Relaxed structures from a DFT study of V on Mo's site at the top of the slip by 1/2[1-11] on (110) in Mo (Im-3m)

They can include metastable forms and reference structures, such as a clean host or a free molecule. Learned potentials proposed many of the starting structures, and made any amorphous part.

A guest at one site (Mo119V), relaxed in r2SCAN with the slip held:
120
Lattice="7.2765 -5.1453 0 1.8191 10.2905 0 0.4548 -1.2863 22.4573" pbc="T T T"
Mo 5.457 -3.859 1.027
Mo 1.819 -1.286 1.027
Mo 4.548 -1.287 1.028
Mo 7.277 -1.286 1.027
Mo 0.909 1.286 1.028
Mo 3.638 1.286 1.027
Mo 6.367 1.287 1.028
Mo 2.729 3.859 1.028
Mo 5.458 3.859 1.027
Mo 8.186 3.859 1.028
Mo 1.819 6.432 1.026
Mo 4.547 6.431 1.028
Mo 7.276 -5.146 3.257
Mo 3.638 -2.572 3.256
Mo 6.368 -2.573 3.256
Mo 2.728 0 3.256
Mo 5.458 0 3.256
Mo 8.187 0 3.258
Mo 1.819 2.573 3.257
Mo 4.547 2.573 3.258
Mo 7.277 2.572 3.256
Mo 3.638 5.146 3.256
Mo 6.367 5.145 3.258
Mo 2.728 7.718 3.258
Mo 5.456 -3.859 5.487
Mo 1.821 -1.287 5.487
Mo 4.548 -1.286 5.486
Mo 7.275 -1.286 5.487
Mo 0.91 1.286 5.486
Mo 3.64 1.286 5.487
Mo 6.368 1.287 5.489
Mo 2.727 3.857 5.492
Mo 5.457 3.859 5.488
Mo 8.187 3.861 5.492
Mo 1.819 6.432 5.49
Mo 4.547 6.431 5.489
Mo 7.283 -5.142 7.713
Mo 3.637 -2.571 7.712
Mo 6.371 -2.575 7.711
Mo 2.725 0.002 7.71
Mo 5.458 -0.003 7.712
Mo 8.186 -0.001 7.713
Mo 1.812 2.569 7.713
Mo 4.549 2.572 7.711
Mo 7.274 2.573 7.712
Mo 3.641 5.145 7.712
Mo 6.366 5.146 7.711
Mo 2.729 7.719 7.712
Mo 5.484 -3.862 9.92
Mo 1.815 -1.258 9.933
Mo 4.547 -1.287 9.931
Mo 7.281 -1.315 9.934
V 0.912 1.286 9.88
Mo 3.611 1.289 9.919
Mo 6.368 1.28 9.927
Mo 2.717 3.844 9.931
Mo 5.457 3.859 9.936
Mo 8.197 3.874 9.932
Mo 1.819 6.431 9.925
Mo 4.545 6.439 9.928
Mo 6.839 -3.848 12.305
Mo 2.256 1.277 12.305
Mo 5.002 1.287 12.346
Mo 5.913 6.43 12.347
Mo 3.185 -1.288 12.356
Mo 5.911 -1.285 12.356
Mo 7.73 1.288 12.354
Mo 1.364 3.868 12.359
Mo 4.091 3.854 12.358
Mo 6.824 3.863 12.358
Mo 3.185 6.43 12.355
Mo 2.274 8.995 12.359
Mo 5.009 -2.578 14.566
Mo 7.734 -2.575 14.567
Mo 1.362 0.002 14.567
Mo 4.086 0.005 14.565
Mo 6.819 0.002 14.573
Mo 3.181 2.571 14.568
Mo 5.912 2.573 14.573
Mo 8.641 2.571 14.575
Mo 2.274 5.147 14.574
Mo 5.003 5.145 14.573
Mo 7.734 5.147 14.567
Mo 4.096 7.716 14.573
Mo 6.823 -3.858 16.793
Mo 3.185 -1.287 16.792
Mo 5.911 -1.286 16.791
Mo 2.273 1.286 16.793
Mo 5.001 1.287 16.795
Mo 7.731 1.286 16.796
Mo 1.364 3.858 16.792
Mo 4.093 3.858 16.794
Mo 6.822 3.86 16.794
Mo 3.183 6.431 16.796
Mo 5.913 6.431 16.794
Mo 2.274 9.006 16.792
Mo 5.003 -2.573 19.025
Mo 7.731 -2.573 19.024
Mo 1.365 0 19.025
Mo 4.093 0 19.024
Mo 6.822 -0.001 19.025
Mo 3.183 2.573 19.025
Mo 5.911 2.573 19.025
Mo 8.64 2.573 19.026
Mo 2.275 5.145 19.026
Mo 5.003 5.146 19.026
Mo 7.732 5.145 19.025
Mo 4.093 7.719 19.024
Mo 6.822 -3.859 21.254
Mo 3.184 -1.287 21.254
Mo 5.913 -1.286 21.254
Mo 2.274 1.286 21.253
Mo 5.003 1.286 21.254
Mo 7.731 1.287 21.254
Mo 1.364 3.859 21.255
Mo 4.093 3.859 21.255
Mo 6.821 3.859 21.255
Mo 3.183 6.431 21.255
Mo 5.912 6.432 21.253
Mo 2.274 9.004 21.254

A guest at one site (Mo119V), relaxed in r2SCAN with the slip held:
120
Lattice="7.2765 -5.1453 0 1.8191 10.2905 0 0.4548 -1.2863 22.4573" pbc="T T T"
Mo 5.457 -3.859 1.029
Mo 1.819 -1.286 1.029
Mo 4.548 -1.287 1.029
Mo 7.277 -1.287 1.03
Mo 0.91 1.286 1.03
Mo 3.638 1.286 1.03
Mo 6.367 1.286 1.029
Mo 2.729 3.859 1.029
Mo 5.458 3.859 1.03
Mo 8.186 3.859 1.03
Mo 1.819 6.432 1.03
Mo 4.547 6.432 1.029
Mo 7.277 -5.145 3.259
Mo 3.638 -2.573 3.259
Mo 6.367 -2.574 3.258
Mo 2.728 0 3.258
Mo 5.458 0 3.258
Mo 8.186 0 3.258
Mo 1.818 2.571 3.261
Mo 4.548 2.573 3.258
Mo 7.278 2.574 3.261
Mo 3.638 5.145 3.258
Mo 6.368 5.145 3.258
Mo 2.728 7.719 3.258
Mo 5.464 -3.864 5.494
Mo 1.812 -1.281 5.494
Mo 4.548 -1.287 5.486
Mo 7.276 -1.287 5.488
Mo 0.904 1.278 5.497
Mo 3.639 1.285 5.487
Mo 6.367 1.287 5.488
Mo 2.729 3.859 5.488
Mo 5.457 3.861 5.487
Mo 8.191 3.867 5.497
Mo 1.82 6.433 5.488
Mo 4.548 6.433 5.486
V 7.277 -5.145 7.694
Mo 3.638 -2.573 7.705
Mo 6.371 -2.584 7.703
Mo 2.716 -0.002 7.702
Mo 5.455 -0.001 7.707
Mo 8.186 0 7.707
Mo 1.814 2.563 7.705
Mo 4.548 2.573 7.707
Mo 7.282 2.583 7.704
Mo 3.64 5.147 7.708
Mo 6.379 5.147 7.701
Mo 2.725 7.729 7.703
Mo 5.469 -3.872 9.906
Mo 1.807 -1.273 9.906
Mo 4.546 -1.289 9.922
Mo 7.275 -1.292 9.922
Mo 0.902 1.27 9.904
Mo 3.637 1.283 9.923
Mo 6.369 1.285 9.924
Mo 2.727 3.86 9.925
Mo 5.459 3.861 9.923
Mo 8.195 3.877 9.904
Mo 1.82 6.437 9.922
Mo 4.549 6.434 9.923
Mo 6.821 -3.859 12.347
Mo 3.183 -1.287 12.347
Mo 2.27 1.289 12.344
Mo 6.826 3.857 12.344
Mo 5.914 6.432 12.347
Mo 2.275 9.003 12.348
Mo 5.913 -1.285 12.352
Mo 5.002 1.286 12.352
Mo 7.731 1.285 12.354
Mo 1.364 3.86 12.354
Mo 4.093 3.859 12.352
Mo 3.182 6.43 12.353
Mo 5.002 -2.572 14.57
Mo 7.731 -2.573 14.572
Mo 1.364 0 14.57
Mo 4.091 0.001 14.571
Mo 6.821 0.001 14.574
Mo 3.183 2.572 14.572
Mo 5.913 2.573 14.572
Mo 8.642 2.573 14.572
Mo 2.274 5.145 14.574
Mo 5.004 5.144 14.571
Mo 7.732 5.145 14.57
Mo 4.094 7.717 14.571
Mo 6.822 -3.859 16.795
Mo 3.183 -1.286 16.795
Mo 5.912 -1.286 16.795
Mo 2.274 1.286 16.796
Mo 5.002 1.286 16.796
Mo 7.731 1.287 16.796
Mo 1.364 3.859 16.796
Mo 4.093 3.859 16.796
Mo 6.822 3.859 16.795
Mo 3.184 6.432 16.795
Mo 5.912 6.432 16.795
Mo 2.274 9.005 16.795
Mo 5.003 -2.573 19.026
Mo 7.731 -2.573 19.027
Mo 1.364 0 19.027
Mo 4.093 0 19.027
Mo 6.822 0 19.027
Mo 3.183 2.572 19.027
Mo 5.912 2.573 19.027
Mo 8.641 2.573 19.027
Mo 2.274 5.145 19.028
Mo 5.002 5.145 19.027
Mo 7.731 5.145 19.027
Mo 4.093 7.718 19.027
Mo 6.822 -3.859 21.256
Mo 3.184 -1.287 21.256
Mo 5.912 -1.286 21.256
Mo 2.274 1.286 21.256
Mo 5.002 1.286 21.255
Mo 7.731 1.287 21.256
Mo 1.364 3.859 21.255
Mo 4.093 3.859 21.256
Mo 6.822 3.859 21.256
Mo 3.183 6.432 21.256
Mo 5.912 6.432 21.256
Mo 2.274 9.004 21.256

A guest at one site (Mo119V), relaxed in r2SCAN with the slip held:
120
Lattice="7.2765 -5.1453 0 1.8191 10.2905 0 0.4548 -1.2863 22.4573" pbc="T T T"
Mo 5.458 -3.859 1.031
Mo 1.819 -1.285 1.031
Mo 4.548 -1.286 1.032
Mo 7.276 -1.287 1.031
Mo 0.91 1.286 1.032
Mo 3.638 1.286 1.031
Mo 6.367 1.287 1.031
Mo 2.727 3.857 1.034
Mo 5.457 3.859 1.03
Mo 8.187 3.861 1.034
Mo 1.819 6.432 1.03
Mo 4.547 6.431 1.031
Mo 7.282 -5.138 3.268
Mo 3.639 -2.572 3.257
Mo 6.375 -2.578 3.266
Mo 2.72 0.006 3.266
Mo 5.457 -0.001 3.256
Mo 8.185 -0.001 3.258
Mo 1.814 2.566 3.268
Mo 4.547 2.571 3.258
Mo 7.276 2.573 3.257
Mo 3.639 5.145 3.257
Mo 6.368 5.146 3.258
Mo 2.73 7.719 3.258
Mo 5.471 -3.858 5.481
Mo 1.815 -1.273 5.482
Mo 4.548 -1.286 5.482
Mo 7.281 -1.299 5.482
V 0.909 1.287 5.481
Mo 3.625 1.285 5.481
Mo 6.365 1.284 5.482
Mo 2.722 3.848 5.482
Mo 5.457 3.859 5.483
Mo 8.193 3.869 5.483
Mo 1.819 6.432 5.482
Mo 4.549 6.434 5.482
Mo 7.282 -5.137 7.687
Mo 3.638 -2.571 7.7
Mo 6.375 -2.58 7.69
Mo 2.721 0.007 7.69
Mo 5.457 -0.001 7.7
Mo 8.185 -0.001 7.7
Mo 1.814 2.564 7.687
Mo 4.547 2.571 7.701
Mo 7.276 2.572 7.7
Mo 3.638 5.146 7.7
Mo 6.368 5.147 7.7
Mo 2.73 7.719 7.7
Mo 5.458 -3.858 9.92
Mo 1.819 -1.284 9.919
Mo 4.548 -1.287 9.917
Mo 7.277 -1.289 9.919
Mo 0.91 1.286 9.919
Mo 3.638 1.285 9.92
Mo 6.367 1.287 9.921
Mo 2.726 3.858 9.915
Mo 5.457 3.859 9.92
Mo 8.189 3.86 9.915
Mo 1.819 6.432 9.92
Mo 4.548 6.431 9.921
Mo 1.365 3.859 12.349
Mo 2.273 9.004 12.349
Mo 6.822 -3.859 12.352
Mo 3.183 -1.286 12.352
Mo 5.912 -1.286 12.351
Mo 2.274 1.286 12.351
Mo 5.003 1.287 12.353
Mo 7.731 1.286 12.352
Mo 4.093 3.858 12.35
Mo 6.822 3.86 12.351
Mo 3.183 6.431 12.352
Mo 5.912 6.431 12.353
Mo 5.003 -2.572 14.574
Mo 7.732 -2.573 14.573
Mo 1.364 0 14.574
Mo 4.093 0 14.574
Mo 6.822 -0.001 14.574
Mo 3.183 2.573 14.574
Mo 5.912 2.573 14.574
Mo 8.641 2.573 14.574
Mo 2.274 5.145 14.574
Mo 5.002 5.145 14.574
Mo 7.732 5.145 14.573
Mo 4.093 7.718 14.573
Mo 6.822 -3.859 16.798
Mo 3.183 -1.286 16.797
Mo 5.912 -1.286 16.797
Mo 2.274 1.286 16.797
Mo 5.003 1.286 16.798
Mo 7.732 1.286 16.797
Mo 1.364 3.859 16.797
Mo 4.093 3.859 16.797
Mo 6.822 3.859 16.798
Mo 3.183 6.432 16.798
Mo 5.912 6.432 16.797
Mo 2.274 9.004 16.797
Mo 5.002 -2.573 19.029
Mo 7.732 -2.573 19.029
Mo 1.364 0 19.029
Mo 4.093 0 19.029
Mo 6.822 0 19.029
Mo 3.184 2.572 19.029
Mo 5.912 2.573 19.028
Mo 8.641 2.573 19.029
Mo 2.274 5.145 19.028
Mo 5.002 5.145 19.029
Mo 7.731 5.145 19.029
Mo 4.093 7.718 19.029
Mo 6.822 -3.859 21.258
Mo 3.183 -1.286 21.258
Mo 5.912 -1.287 21.257
Mo 2.274 1.286 21.258
Mo 5.002 1.286 21.258
Mo 7.731 1.286 21.257
Mo 1.365 3.858 21.258
Mo 4.093 3.859 21.257
Mo 6.822 3.859 21.258
Mo 3.183 6.432 21.258
Mo 5.912 6.432 21.257
Mo 2.274 9.004 21.258

A guest at one site (Mo119V), relaxed in r2SCAN with the slip held:
120
Lattice="7.2765 -5.1453 0 1.8191 10.2905 0 0.4548 -1.2863 22.4573" pbc="T T T"
Mo 5.465 -3.864 1.038
Mo 1.812 -1.281 1.038
Mo 4.547 -1.287 1.029
Mo 7.276 -1.288 1.031
Mo 0.904 1.279 1.04
Mo 3.637 1.285 1.03
Mo 6.367 1.286 1.03
Mo 2.729 3.859 1.03
Mo 5.459 3.86 1.03
Mo 8.191 3.866 1.041
Mo 1.82 6.433 1.03
Mo 4.549 6.433 1.029
V 7.276 -5.145 3.252
Mo 3.638 -2.573 3.253
Mo 6.371 -2.586 3.253
Mo 2.714 -0.001 3.252
Mo 5.455 -0.003 3.253
Mo 8.186 0 3.253
Mo 1.812 2.563 3.253
Mo 4.548 2.573 3.253
Mo 7.283 2.582 3.253
Mo 3.641 5.149 3.253
Mo 6.381 5.146 3.253
Mo 2.724 7.731 3.253
Mo 5.465 -3.864 5.469
Mo 1.811 -1.281 5.469
Mo 4.547 -1.288 5.479
Mo 7.276 -1.288 5.477
Mo 0.905 1.279 5.466
Mo 3.637 1.285 5.478
Mo 6.367 1.286 5.477
Mo 2.729 3.859 5.477
Mo 5.459 3.86 5.478
Mo 8.191 3.866 5.466
Mo 1.82 6.433 5.478
Mo 4.549 6.433 5.479
Mo 7.277 -5.145 7.697
Mo 3.638 -2.573 7.699
Mo 6.367 -2.574 7.698
Mo 2.728 0 7.699
Mo 5.458 0 7.699
Mo 8.186 0 7.699
Mo 1.817 2.571 7.696
Mo 4.548 2.573 7.699
Mo 7.278 2.575 7.696
Mo 3.638 5.145 7.699
Mo 6.368 5.146 7.699
Mo 2.729 7.719 7.698
Mo 5.458 -3.859 9.921
Mo 1.819 -1.286 9.921
Mo 4.548 -1.287 9.921
Mo 7.277 -1.286 9.92
Mo 0.91 1.287 9.92
Mo 3.638 1.287 9.92
Mo 6.367 1.287 9.922
Mo 2.729 3.859 9.922
Mo 5.458 3.858 9.92
Mo 8.186 3.858 9.92
Mo 1.819 6.431 9.92
Mo 4.547 6.432 9.922
Mo 6.822 -3.859 12.353
Mo 3.183 -1.287 12.353
Mo 5.913 -1.286 12.353
Mo 2.275 1.286 12.353
Mo 5.003 1.286 12.354
Mo 7.731 1.287 12.354
Mo 1.364 3.858 12.354
Mo 4.093 3.859 12.354
Mo 6.821 3.859 12.353
Mo 3.183 6.431 12.353
Mo 5.912 6.432 12.353
Mo 2.274 9.005 12.353
Mo 5.003 -2.573 14.575
Mo 7.732 -2.573 14.576
Mo 1.364 0 14.575
Mo 4.093 0 14.576
Mo 6.822 0 14.575
Mo 3.183 2.572 14.575
Mo 5.912 2.573 14.576
Mo 8.641 2.573 14.576
Mo 2.274 5.145 14.576
Mo 5.002 5.145 14.575
Mo 7.731 5.146 14.576
Mo 4.093 7.718 14.575
Mo 6.822 -3.859 16.799
Mo 3.183 -1.286 16.799
Mo 5.912 -1.286 16.8
Mo 2.274 1.286 16.799
Mo 5.003 1.286 16.798
Mo 7.731 1.287 16.799
Mo 1.365 3.859 16.798
Mo 4.093 3.859 16.8
Mo 6.822 3.859 16.799
Mo 3.183 6.432 16.799
Mo 5.912 6.432 16.799
Mo 2.274 9.004 16.799
Mo 5.002 -2.573 19.03
Mo 7.731 -2.573 19.031
Mo 1.364 0 19.031
Mo 4.093 0 19.031
Mo 6.822 0 19.03
Mo 3.184 2.573 19.03
Mo 5.913 2.573 19.031
Mo 8.641 2.573 19.031
Mo 2.274 5.146 19.032
Mo 5.003 5.146 19.03
Mo 7.732 5.145 19.031
Mo 4.093 7.718 19.031
Mo 6.821 -3.86 21.26
Mo 3.183 -1.287 21.26
Mo 5.913 -1.286 21.259
Mo 2.273 1.284 21.262
Mo 5.003 1.286 21.259
Mo 7.733 1.288 21.262
Mo 1.364 3.859 21.259
Mo 4.093 3.859 21.259
Mo 6.822 3.86 21.259
Mo 3.184 6.432 21.26
Mo 5.912 6.432 21.26
Mo 2.274 9.004 21.261

A guest at one site (Mo119V), relaxed in r2SCAN with the slip held:
120
Lattice="7.2765 -5.1453 0 1.8191 10.2905 0 0.4548 -1.2863 22.4573" pbc="T T T"
Mo 5.472 -3.858 1.025
Mo 1.815 -1.273 1.025
Mo 4.548 -1.286 1.026
Mo 7.28 -1.299 1.026
V 0.91 1.286 1.025
Mo 3.624 1.286 1.025
Mo 6.365 1.283 1.026
Mo 2.722 3.85 1.026
Mo 5.457 3.859 1.026
Mo 8.193 3.868 1.026
Mo 1.819 6.431 1.026
Mo 4.55 6.435 1.026
Mo 7.282 -5.138 3.237
Mo 3.639 -2.571 3.249
Mo 6.375 -2.578 3.24
Mo 2.721 0.005 3.24
Mo 5.456 -0.001 3.249
Mo 8.185 -0.002 3.248
Mo 1.814 2.566 3.237
Mo 4.546 2.571 3.248
Mo 7.276 2.572 3.248
Mo 3.639 5.146 3.248
Mo 6.368 5.147 3.248
Mo 2.73 7.72 3.248
Mo 5.458 -3.859 5.477
Mo 1.819 -1.285 5.477
Mo 4.548 -1.286 5.477
Mo 7.276 -1.287 5.477
Mo 0.909 1.286 5.475
Mo 3.637 1.286 5.477
Mo 6.367 1.287 5.477
Mo 2.727 3.857 5.474
Mo 5.457 3.859 5.477
Mo 8.188 3.861 5.474
Mo 1.819 6.432 5.477
Mo 4.547 6.431 5.477
Mo 7.277 -5.145 7.7
Mo 3.638 -2.572 7.701
Mo 6.367 -2.573 7.701
Mo 2.728 0 7.701
Mo 5.457 0 7.701
Mo 8.186 0 7.7
Mo 1.819 2.573 7.7
Mo 4.547 2.573 7.7
Mo 7.276 2.573 7.701
Mo 3.638 5.145 7.701
Mo 6.368 5.145 7.7
Mo 2.728 7.718 7.7
Mo 5.457 -3.859 9.923
Mo 1.819 -1.286 9.923
Mo 4.548 -1.286 9.922
Mo 7.277 -1.286 9.923
Mo 0.909 1.286 9.923
Mo 3.638 1.287 9.923
Mo 6.367 1.287 9.922
Mo 2.728 3.859 9.923
Mo 5.457 3.859 9.924
Mo 8.186 3.859 9.923
Mo 1.819 6.432 9.924
Mo 4.548 6.431 9.923
Mo 6.822 -3.859 12.355
Mo 3.183 -1.286 12.355
Mo 5.912 -1.287 12.355
Mo 2.274 1.286 12.355
Mo 5.003 1.286 12.355
Mo 7.731 1.286 12.355
Mo 1.365 3.859 12.355
Mo 4.093 3.859 12.355
Mo 6.822 3.859 12.355
Mo 3.183 6.432 12.356
Mo 5.912 6.432 12.355
Mo 2.274 9.005 12.355
Mo 5.003 -2.573 14.578
Mo 7.732 -2.573 14.577
Mo 1.364 0 14.577
Mo 4.093 0 14.577
Mo 6.822 0 14.578
Mo 3.184 2.572 14.578
Mo 5.912 2.573 14.577
Mo 8.641 2.573 14.578
Mo 2.274 5.145 14.577
Mo 5.002 5.145 14.578
Mo 7.731 5.145 14.577
Mo 4.093 7.718 14.577
Mo 6.822 -3.859 16.801
Mo 3.183 -1.286 16.801
Mo 5.912 -1.286 16.801
Mo 2.274 1.286 16.801
Mo 5.002 1.286 16.802
Mo 7.731 1.286 16.8
Mo 1.365 3.858 16.802
Mo 4.093 3.859 16.8
Mo 6.822 3.859 16.802
Mo 3.183 6.432 16.802
Mo 5.912 6.432 16.801
Mo 2.274 9.004 16.802
Mo 5.003 -2.573 19.033
Mo 7.731 -2.573 19.033
Mo 1.364 0 19.034
Mo 4.092 0 19.032
Mo 6.822 0 19.032
Mo 3.182 2.571 19.035
Mo 5.912 2.573 19.032
Mo 8.642 2.575 19.035
Mo 2.274 5.145 19.032
Mo 5.002 5.145 19.032
Mo 7.732 5.146 19.033
Mo 4.093 7.719 19.033
Mo 6.829 -3.864 21.267
Mo 3.176 -1.281 21.267
Mo 5.911 -1.287 21.258
Mo 2.269 1.279 21.27
Mo 5.001 1.285 21.259
Mo 7.731 1.286 21.259
Mo 1.364 3.857 21.259
Mo 4.093 3.859 21.259
Mo 6.823 3.86 21.259
Mo 3.184 6.433 21.259
Mo 5.913 6.433 21.258
Mo 2.279 9.011 21.27
